Relaxed structures: Fd-3m MgAl2O4(100) on Pbcm CaNb2O4(100)

2 cells of MgAl2O4(100) on 1 of CaNb2O4(100), with [011] along [001]; the film is strained by +4.2% and +2.3% in the plane and −3.7% along its normal. The learned potential PET-MAD placed the film on the substrate, for up to three pairs of terminations. DFT then relaxed up to 6 Å on each side of the interface, with the rest of the substrate held and the rest of the film rigid, and the same atoms of each slab alone.

The interface (36 Al, 20 Ca, 18 Mg, 40 Nb and 152 O atoms), relaxed in r2SCAN+rVV10:
266
Lattice="5.8308 0 0 0 11.8797 0 0 0 60.48" pbc="T T F"
Nb 0 8.914 7.27
Nb 2.915 8.914 7.269
O 1.459 7.575 7.934
O 4.374 7.622 7.909
O 1.456 10.199 7.914
O 4.371 10.25 7.934
Ca 4.371 0.111 9.588
Ca 1.457 5.83 9.584
Nb 1.457 8.943 9.652
Nb 4.372 8.878 9.652
O 0.011 1.627 10.49
O 2.905 1.631 10.49
O 2.923 4.316 10.488
O 5.818 4.312 10.486
O 0.023 7.585 10.473
O 2.891 7.584 10.474
O 2.938 10.239 10.477
O 5.805 10.239 10.478
Nb 4.373 2.925 11.258
Nb 1.458 3.018 11.258
Ca 4.373 5.969 11.42
Ca 1.456 11.853 11.424
Nb 0 8.91 12.191
Nb 2.915 8.911 12.191
O 1.461 1.709 12.909
O 4.375 1.671 12.921
O 4.374 4.231 12.908
O 1.457 4.267 12.923
O 1.459 7.638 13.022
O 4.373 7.604 13.01
O 1.456 10.216 13.013
O 4.372 10.18 13.027
Nb 0 2.97 13.752
Nb 2.915 2.97 13.752
Ca 4.373 0.043 14.524
Ca 1.458 5.897 14.524
Nb 4.373 8.865 14.686
Nb 1.458 8.954 14.686
O 0.027 1.637 15.451
O 2.888 1.637 15.451
O 2.942 4.303 15.451
O 5.804 4.303 15.451
O 0.027 7.576 15.529
O 2.888 7.576 15.529
O 2.942 10.243 15.529
O 5.804 10.243 15.529
Nb 4.373 2.925 16.294
Nb 1.458 3.014 16.294
Ca 4.373 5.983 16.456
Ca 1.458 11.837 16.456
Nb 0 8.91 17.227
Nb 2.915 8.91 17.227
O 1.458 1.704 17.946
O 4.373 4.236 17.946
O 4.373 1.661 17.977
O 1.458 4.279 17.977
O 1.458 7.644 18.082
O 4.373 7.601 18.051
O 1.458 10.219 18.051
O 4.373 10.176 18.082
Nb 0 2.97 18.8
Nb 2.915 2.97 18.8
Ca 4.373 0.043 19.572
Ca 1.458 5.897 19.572
Nb 4.373 8.865 19.734
Nb 1.458 8.954 19.734
O 0.027 1.637 20.499
O 2.888 1.637 20.499
O 2.942 4.303 20.499
O 5.804 4.303 20.499
O 0.027 7.576 20.577
O 2.888 7.576 20.577
O 2.942 10.243 20.577
O 5.804 10.243 20.577
Nb 4.373 2.925 21.342
Nb 1.458 3.014 21.342
Ca 4.373 5.983 21.504
Ca 1.458 11.837 21.504
Nb 0 8.91 22.276
Nb 2.915 8.91 22.276
O 1.458 1.704 22.995
O 4.373 1.661 23.026
O 4.373 4.236 22.995
O 1.458 4.279 23.026
O 1.458 7.644 23.13
O 4.373 7.601 23.099
O 1.458 10.219 23.099
O 4.373 10.176 23.13
Nb 0 2.97 23.849
Nb 2.915 2.97 23.849
Ca 4.373 0.043 24.621
Ca 1.458 5.897 24.621
Nb 4.373 8.865 24.783
Nb 1.458 8.954 24.783
O 0.027 1.637 25.548
O 2.888 1.637 25.548
O 2.942 4.303 25.548
O 5.804 4.303 25.548
O 0.027 7.576 25.626
O 2.888 7.576 25.626
O 2.942 10.243 25.626
O 5.804 10.243 25.626
Nb 4.373 2.925 26.391
Nb 1.458 3.014 26.391
Ca 4.373 5.983 26.553
Ca 1.458 11.837 26.553
Nb 0 8.91 27.324
Nb 2.915 8.91 27.324
O 1.431 1.694 28.013
O 4.345 4.233 28.026
O 4.344 1.643 28.057
O 1.431 4.273 28.055
O 4.375 7.625 28.151
O 1.457 7.67 28.187
O 4.375 10.147 28.212
O 1.459 10.188 28.162
Nb 2.875 2.953 28.868
Nb 5.795 2.954 28.865
Ca 1.427 5.902 29.645
Ca 4.365 0.018 29.726
Nb 4.377 8.859 29.868
Nb 1.459 8.951 29.864
O 5.755 4.29 30.535
O 2.829 1.627 30.561
O 5.782 1.639 30.552
O 2.863 4.291 30.551
O 0.002 7.552 30.581
O 2.903 7.553 30.567
O 0.017 10.203 30.673
O 2.934 10.201 30.664
Nb 4.3 2.937 31.336
Nb 1.364 2.96 31.396
Ca 4.348 6.038 31.472
Ca 1.574 11.48 32.091
O 4.256 1.743 33.039
O 4.325 4.272 32.952
O 1.366 1.655 33.092
O 1.241 4.223 33.104
Nb 5.614 2.956 33.841
Nb 2.838 3.076 33.785
O 1.929 11.084 34.552
O 2.635 7.791 34.836
Al 1.865 0.813 35.25
O 2.73 4.662 35.22
O 0.412 1.95 35.47
Al 2.335 6.286 35.471
Mg 2.518 9.528 35.588
Mg 3.116 3.228 36.459
O 1.484 0.341 37.119
O 1.472 6.369 37.072
Al 0.138 1.901 37.274
O 4.848 6.38 37.25
O 1.375 9.335 37.262
O 4.725 9.367 37.311
O 4.848 0.416 37.374
O 4.769 3.47 37.42
Al 0.089 7.887 37.378
Al 0.138 10.871 37.412
O 1.433 3.486 37.451
Al 0.171 4.926 37.47
Mg 3.121 0.397 38.223
Mg 3.156 6.376 38.285
O 0.19 2.132 39.204
O 0.187 8.056 39.194
Al 1.647 9.339 39.234
Al 4.512 9.357 39.227
O 0.2 10.594 39.231
O 3.093 2.109 39.304
Al 1.633 3.395 39.281
Al 4.556 3.393 39.288
O 0.183 4.723 39.283
O 3.099 4.705 39.337
O 3.082 8.048 39.312
O 3.078 10.621 39.317
Mg 0.164 0.439 40.196
Mg 0.17 6.403 40.26
O 1.815 3.399 41.148
O 4.357 3.399 41.148
O 1.815 9.339 41.148
O 4.357 9.338 41.148
Al 3.086 1.914 41.206
Al 3.086 4.883 41.205
Al 3.086 7.854 41.206
Al 3.086 10.823 41.205
O 1.815 0.429 41.262
O 4.357 0.428 41.262
O 1.815 6.369 41.262
O 4.357 6.368 41.262
Mg 0.17 3.399 42.197
Mg 0.17 9.339 42.197
Al 1.628 0.428 43.146
Al 4.543 0.428 43.146
O 3.086 1.714 43.08
O 3.085 5.083 43.081
Al 1.628 6.368 43.146
Al 4.543 6.368 43.146
O 3.086 7.654 43.08
O 3.085 11.023 43.081
O 0.171 1.714 43.212
O 0.17 5.083 43.212
O 0.171 7.654 43.212
O 0.17 11.023 43.212
Mg 3.086 3.399 44.095
Mg 3.086 9.338 44.095
O 1.442 0.429 45.03
O 4.73 0.429 45.03
O 1.442 6.368 45.03
O 4.73 6.369 45.03
Al 0.17 1.914 45.087
O 1.442 3.398 45.145
O 4.73 3.399 45.145
Al 0.171 4.884 45.088
Al 0.17 7.853 45.087
O 1.442 9.338 45.145
O 4.73 9.339 45.145
Al 0.171 10.824 45.088
Mg 3.086 0.429 46.08
Mg 3.086 6.369 46.08
O 0.17 2.114 46.964
Al 1.628 3.398 47.029
Al 4.543 3.398 47.029
O 0.171 4.684 46.963
O 0.17 8.053 46.964
Al 1.628 9.338 47.029
Al 4.543 9.338 47.029
O 0.171 10.624 46.963
O 3.085 2.113 47.095
O 3.086 4.684 47.094
O 3.085 8.053 47.095
O 3.086 10.624 47.094
Mg 0.11 0.43 47.962
Mg 0.11 6.37 47.962
O 1.795 0.347 48.933
O 1.81 3.41 48.901
O 4.362 3.402 48.929
O 1.795 6.287 48.933
O 1.81 9.349 48.901
O 4.362 9.341 48.929
Al 3.068 1.91 48.954
Al 3.107 4.855 48.995
Al 3.068 7.85 48.954
Al 3.107 10.795 48.995
O 4.324 0.427 49.074
O 4.324 6.367 49.074
Mg 0.186 3.55 49.978
Mg 0.186 9.49 49.978
Al 1.545 0.36 50.724
Al 1.545 6.3 50.724
O 2.932 1.671 50.767
O 2.932 7.611 50.767
O 0.278 1.771 50.932
O 0.278 7.71 50.932
Al 4.45 0.498 51.032
O 3.022 5.068 50.983
Al 4.45 6.437 51.032
O 3.022 11.007 50.983
O 0.086 5.238 51.057
O 0.086 11.178 51.057
Mg 2.996 3.03 52.19
Mg 2.996 8.97 52.19
Al 0.149 2.193 52.667
Al 0.149 8.133 52.667
O 4.389 1.619 52.778
O 4.389 7.559 52.778
O 1.47 2.958 53.284
O 1.47 8.897 53.284

The strained slab of Fd-3m MgAl2O4(100) alone (36 Al, 18 Mg and 72 O atoms), relaxed in r2SCAN+rVV10:
126
Lattice="5.8308 0 0 0 11.8797 0 0 0 32" pbc="T T F"
O 2.524 4.789 6.85
O 2.616 11.033 6.869
O 2.688 7.866 6.955
Al 2.23 6.339 7.319
Al 1.702 0.358 7.488
O 1.043 1.925 7.47
Mg 2.552 3.329 7.946
Mg 2.823 9.442 7.893
O 1.212 6.363 8.911
O 4.708 0.421 9.105
Al 5.812 1.968 9.059
O 4.48 3.382 9.11
O 1.334 0.112 9.211
O 4.602 6.361 9.151
O 1.157 9.274 9.218
O 4.497 9.335 9.206
O 1.184 3.564 9.325
Al 5.722 4.918 9.288
Al 5.746 7.813 9.256
Al 5.757 10.792 9.36
Mg 2.895 6.329 10.126
Mg 3.036 0.351 10.167
O 5.788 2.106 11.004
Al 4.293 3.349 11.088
Al 1.391 3.387 11.135
O 5.713 4.67 11.116
O 5.78 8.006 11.087
Al 1.418 9.286 11.121
Al 4.294 9.28 11.136
O 2.864 2.067 11.167
O 2.853 4.662 11.199
O 2.854 7.993 11.187
O 2.876 10.565 11.202
O 5.759 10.551 11.155
Mg 5.787 0.429 12.061
Mg 5.763 6.338 12.119
O 1.587 3.351 13.014
O 4.129 3.351 13.014
O 1.587 9.291 13.014
O 4.129 9.29 13.014
O 1.587 0.381 13.129
O 4.129 0.38 13.129
Al 2.858 1.866 13.072
Al 2.858 4.835 13.071
O 1.587 6.321 13.129
O 4.129 6.32 13.129
Al 2.858 7.806 13.072
Al 2.858 10.775 13.071
Mg 5.773 3.351 14.064
Mg 5.773 9.29 14.064
O 2.858 1.666 14.947
O 2.857 5.035 14.947
O 2.858 7.606 14.947
O 2.857 10.975 14.947
Al 1.4 0.38 15.013
Al 4.315 0.38 15.012
Al 1.4 6.32 15.013
Al 4.315 6.32 15.012
O 5.774 1.667 15.078
O 5.772 5.035 15.078
O 5.774 7.606 15.078
O 5.772 10.975 15.078
Mg 2.858 3.351 15.962
Mg 2.858 9.29 15.962
O 1.214 0.381 16.896
O 4.502 0.381 16.896
O 1.214 6.32 16.896
O 4.502 6.321 16.896
Al 5.773 1.866 16.953
O 1.214 3.35 17.011
O 4.502 3.351 17.011
Al 5.773 4.836 16.954
Al 5.773 7.805 16.953
O 1.214 9.29 17.011
O 4.502 9.29 17.011
Al 5.773 10.776 16.954
Mg 2.858 0.381 17.946
Mg 2.858 6.321 17.946
O 5.773 2.066 18.83
O 5.774 4.636 18.829
O 5.773 8.005 18.83
O 5.774 10.576 18.829
Al 1.4 3.35 18.895
Al 4.315 3.35 18.895
Al 1.4 9.29 18.895
Al 4.315 9.29 18.895
O 2.857 2.065 18.961
O 2.858 4.636 18.961
O 2.857 8.005 18.961
O 2.858 10.576 18.961
Mg 5.713 0.382 19.828
Mg 5.713 6.322 19.828
O 1.567 0.299 20.799
Al 2.84 1.862 20.82
O 1.582 3.362 20.767
O 4.134 3.354 20.795
O 1.567 6.239 20.799
Al 2.84 7.802 20.82
O 1.582 9.301 20.767
O 4.134 9.293 20.795
O 4.096 0.379 20.94
Al 2.879 4.807 20.862
O 4.096 6.319 20.94
Al 2.879 10.747 20.862
Mg 5.789 3.502 21.845
Mg 5.789 9.442 21.845
Al 1.317 0.312 22.591
O 2.704 1.623 22.634
Al 1.317 6.252 22.591
O 2.704 7.563 22.634
O 0.05 1.723 22.799
O 2.794 5.019 22.85
O 0.05 7.662 22.799
O 2.794 10.959 22.85
Al 4.222 0.45 22.899
O 5.689 5.19 22.923
Al 4.222 6.389 22.899
O 5.689 11.13 22.923
Mg 2.768 2.982 24.056
Mg 2.768 8.921 24.056
Al 5.751 2.145 24.533
Al 5.751 8.085 24.533
O 4.161 1.571 24.644
O 4.161 7.511 24.644
O 1.242 2.91 25.15
O 1.242 8.849 25.15

The interface (36 Al, 20 Ca, 18 Mg, 40 Nb and 152 O atoms), relaxed in r2SCAN+rVV10:
266
Lattice="5.8308 0 0 0 11.8797 0 0 0 60.48" pbc="T T F"
Nb 1.459 8.869 7.412
Nb 4.375 8.962 7.411
O 2.969 7.565 8.084
O 5.784 7.565 8.083
O 0.051 10.262 8.087
O 2.867 10.26 8.088
Ca 4.377 5.954 9.179
Ca 1.462 11.871 9.187
Nb 0 8.913 9.828
Nb 2.916 8.912 9.828
O 1.456 1.699 10.585
O 4.37 1.692 10.621
O 4.369 4.249 10.585
O 1.453 4.255 10.618
O 1.458 7.647 10.646
O 4.374 7.618 10.641
O 1.457 10.205 10.645
O 4.372 10.175 10.653
Nb 2.914 2.973 11.343
Nb 5.829 2.974 11.343
Ca 4.374 0.062 12.132
Ca 1.458 5.883 12.132
Nb 1.457 8.948 12.323
Nb 4.373 8.873 12.323
O 0.023 1.648 13.048
O 2.896 1.648 13.049
O 2.937 4.294 13.05
O 5.81 4.294 13.05
O 0.022 7.573 13.146
O 2.896 7.572 13.146
O 2.937 10.247 13.149
O 5.809 10.247 13.149
Nb 4.373 2.925 13.901
Nb 1.458 3.014 13.901
Ca 4.373 5.983 14.063
Ca 1.458 11.837 14.063
Nb 0 8.91 14.835
Nb 2.915 8.91 14.835
O 1.458 1.704 15.554
O 4.373 1.661 15.585
O 4.373 4.236 15.554
O 1.458 4.279 15.585
O 1.458 7.644 15.689
O 4.373 7.601 15.658
O 1.458 10.219 15.658
O 4.373 10.176 15.689
Nb 0 2.97 16.408
Nb 2.915 2.97 16.408
Ca 4.373 0.043 17.179
Ca 1.458 5.897 17.179
Nb 4.373 8.865 17.342
Nb 1.458 8.954 17.342
O 0.027 1.637 18.107
O 2.888 1.637 18.107
O 2.942 4.303 18.107
O 5.804 4.303 18.107
O 0.027 7.576 18.185
O 2.888 7.576 18.185
O 2.942 10.243 18.185
O 5.804 10.243 18.185
Nb 4.373 2.925 18.95
Nb 1.458 3.014 18.95
Ca 4.373 5.983 19.112
Ca 1.458 11.837 19.112
Nb 0 8.91 19.883
Nb 2.915 8.91 19.883
O 1.458 1.704 20.602
O 4.373 1.661 20.633
O 4.373 4.236 20.602
O 1.458 4.279 20.633
O 1.458 7.644 20.738
O 4.373 7.601 20.707
O 1.458 10.219 20.707
O 4.373 10.176 20.738
Nb 0 2.97 21.456
Nb 2.915 2.97 21.456
Ca 4.373 0.043 22.228
Ca 1.458 5.897 22.228
Nb 4.373 8.865 22.39
Nb 1.458 8.954 22.39
O 0.027 1.637 23.155
O 2.888 1.637 23.155
O 2.942 4.303 23.155
O 5.804 4.303 23.155
O 0.027 7.576 23.233
O 2.888 7.576 23.233
O 2.942 10.243 23.233
O 5.804 10.243 23.233
Nb 4.373 2.925 23.998
Nb 1.458 3.014 23.998
Ca 4.373 5.983 24.16
Ca 1.458 11.837 24.16
Nb 0 8.91 24.932
Nb 2.915 8.91 24.932
O 1.458 1.704 25.651
O 4.373 1.661 25.682
O 4.373 4.236 25.651
O 1.458 4.279 25.682
O 1.458 7.644 25.786
O 4.373 7.601 25.755
O 1.458 10.219 25.755
O 4.373 10.176 25.786
Nb 0 2.97 26.505
Nb 2.915 2.97 26.505
Ca 4.373 0.043 27.276
Ca 1.458 5.897 27.276
Nb 4.373 8.865 27.439
Nb 1.458 8.954 27.439
O 0.022 1.637 28.178
O 2.886 1.636 28.176
O 2.94 4.315 28.17
O 5.8 4.314 28.17
O 0.027 7.604 28.297
O 2.888 7.605 28.3
O 2.941 10.213 28.298
O 5.806 10.215 28.295
Nb 4.365 2.933 29.004
Nb 1.454 3.026 29.005
Ca 4.368 6.01 29.213
Ca 1.46 11.819 29.214
Nb 0.002 8.908 30.047
Nb 2.915 8.906 30.055
O 1.453 1.716 30.636
O 4.368 4.246 30.639
O 4.353 1.672 30.689
O 1.45 4.31 30.702
O 4.381 7.635 30.739
O 1.456 10.186 30.728
O 1.453 7.656 30.814
O 4.377 10.162 30.777
Nb 2.895 2.994 31.472
Nb 5.83 2.979 31.451
Ca 1.349 6.068 32.447
Ca 4.391 11.752 32.382
O 2.952 1.709 33.144
O 5.766 1.711 33.112
O 0.057 4.218 33.161
O 2.796 4.275 33.209
Nb 4.38 3.036 33.849
Nb 1.415 2.844 34.053
O 3.902 10.917 34.539
O 1.833 6.843 34.928
Al 3.298 0.49 35.307
O 4.097 4.339 35.332
Al 2.619 5.316 35.268
O 1.679 1.369 35.372
Mg 4.222 9.59 36.008
Mg 4.277 2.861 36.555
Al 1.4 7.238 36.827
O 0.103 8.91 36.986
O 2.835 11.623 36.981
O 2.654 5.71 37.08
O 0.211 5.822 37.146
O 2.667 8.851 37.052
Al 1.328 1.37 37.182
Al 1.415 10.304 37.248
O 0.275 11.723 37.2
O 0.145 2.85 37.324
Al 1.306 4.365 37.328
O 2.588 2.842 37.371
Mg 4.354 5.811 38.054
Mg 4.418 11.753 38.191
O 1.403 7.531 38.903
Al 2.861 8.734 39.041
Al 5.771 8.735 39.036
O 1.425 10.029 39.046
O 1.388 1.525 39.097
O 4.311 7.482 39.13
O 4.325 10.036 39.139
O 4.309 1.548 39.175
Al 2.814 2.837 39.17
Al 5.777 2.83 39.177
O 1.368 4.123 39.162
O 4.306 4.119 39.164
Mg 1.386 5.882 40.015
Mg 1.392 11.715 40.065
Al 4.307 1.339 41.047
O 3.036 2.824 40.989
O 5.578 2.824 40.989
Al 4.307 4.309 41.045
Al 4.307 7.279 41.047
O 3.036 8.764 40.989
O 5.578 8.764 40.989
Al 4.307 10.249 41.045
O 3.035 5.794 41.103
O 5.578 5.793 41.103
O 3.035 11.734 41.103
O 5.578 11.733 41.103
Mg 1.391 2.824 42.038
Mg 1.391 8.764 42.038
O 4.307 1.139 42.921
O 4.306 4.509 42.922
O 4.307 7.079 42.921
O 4.306 10.448 42.922
Al 2.849 5.793 42.987
Al 5.764 5.793 42.987
Al 2.849 11.733 42.987
Al 5.764 11.733 42.987
O 1.392 1.14 43.053
O 1.391 4.508 43.053
O 1.392 7.079 43.053
O 1.391 10.448 43.053
Mg 4.307 2.824 43.936
Mg 4.307 8.764 43.936
Al 1.391 1.339 44.928
Al 1.391 4.309 44.929
O 0.12 5.794 44.871
O 2.663 5.794 44.871
Al 1.391 7.279 44.928
Al 1.391 10.249 44.929
O 0.12 11.734 44.871
O 2.663 11.733 44.871
O 0.12 2.824 44.986
O 2.663 2.824 44.986
O 0.12 8.764 44.986
O 2.663 8.763 44.986
Mg 4.307 5.794 45.921
Mg 4.307 11.734 45.921
O 1.391 1.539 46.805
O 1.392 4.109 46.804
O 1.391 7.479 46.805
O 1.392 10.049 46.804
O 4.306 1.538 46.936
Al 2.849 2.824 46.87
Al 5.764 2.823 46.87
O 4.307 4.11 46.935
O 4.306 7.478 46.936
Al 2.849 8.763 46.87
Al 5.764 8.763 46.87
O 4.307 10.049 46.935
Mg 1.331 5.795 47.803
Mg 1.331 11.735 47.803
O 3.031 2.835 48.742
O 3.031 8.775 48.742
Al 4.289 1.336 48.795
O 5.583 2.827 48.769
Al 4.328 4.281 48.836
O 3.015 5.712 48.774
Al 4.289 7.275 48.795
O 5.583 8.767 48.769
Al 4.328 10.22 48.836
O 3.015 11.652 48.774
O 5.545 5.792 48.915
O 5.545 11.732 48.915
Mg 1.407 2.975 49.819
Mg 1.407 8.915 49.819
O 4.152 1.096 50.608
Al 2.766 5.725 50.565
O 4.152 7.036 50.608
Al 2.766 11.665 50.565
O 1.499 1.196 50.773
O 4.243 4.493 50.825
O 1.499 7.136 50.773
O 4.243 10.432 50.825
O 1.307 4.664 50.898
Al 5.671 5.863 50.873
O 1.307 10.603 50.898
Al 5.671 11.802 50.873
Mg 4.217 2.455 52.031
Mg 4.217 8.395 52.031
Al 1.369 1.618 52.508
Al 1.369 7.558 52.508
O 5.61 1.044 52.619
O 5.61 6.984 52.619
O 2.691 2.383 53.125
O 2.691 8.323 53.125
